Relaxed point defects in BePSnLiN4 (I-4)

Each is one defect in a periodic cell, named by the atoms that it adds and removes. Nearby atoms may have rearranged, and its site needn't be the most stable one. Unless it was free, the lattice is the bulk crystal's, which may come from another functional.

One interstitial H atom (Be5HLi5N20P5Sn5, net moment 1 μB), relaxed in r2SCAN with the lattice free:
41
Lattice="0.0092 0.0069 -7.9713 6.7547 -2.3331 3.9797 -2.1981 -6.8344 -3.9771" pbc="T T T"
N -1.365 -5.662 -10.856
Li 0.068 -6.81 -9.943
N 1.24 -5.389 -8.995
N -1.131 -3.702 -9.008
Sn -2.18 -6.825 -7.971
Sn 2.309 -6.831 -7.968
Be 0.039 -4.542 -7.965
N -0.743 -5.768 -6.919
N 3.739 -5.788 -6.903
N 0.802 -3.311 -6.915
P 0.1 -6.869 -5.985
P 4.571 -6.894 -5.974
Li 2.23 -4.561 -6.004
P -0.009 -2.17 -6.044
N 1.215 -6.109 -5.057
N 3.42 -3.125 -5.067
N 3.499 -7.718 -4.999
N 1.045 -1.442 -5.029
Sn 0.054 -4.606 -4.059
Sn 4.516 -4.565 -4.096
Be 2.319 -6.883 -3.986
Be 2.258 -2.308 -3.988
N 5.93 -3.462 -3.04
N 3.086 -1.113 -2.991
N 1.472 -8.03 -2.914
N 3.183 -5.617 -2.885
N 1.468 -3.484 -2.919
Li 4.536 -7.075 -2.063
P 2.287 -4.533 -1.966
Li 0.036 -2.295 -2.021
Li 4.504 -2.291 -2.017
H 4.733 -5.338 -1.716
N 5.548 -5.183 -1.11
N 1.187 -0.832 -1.073
N 3.366 -8.275 -1.037
N 3.318 -3.683 -0.975
Be 4.559 -9.128 -0.015
Sn 2.232 -2.244 0.004
Be 4.482 -4.473 0.106
N 5.352 -3.357 1.088
P 4.497 -2.273 1.998
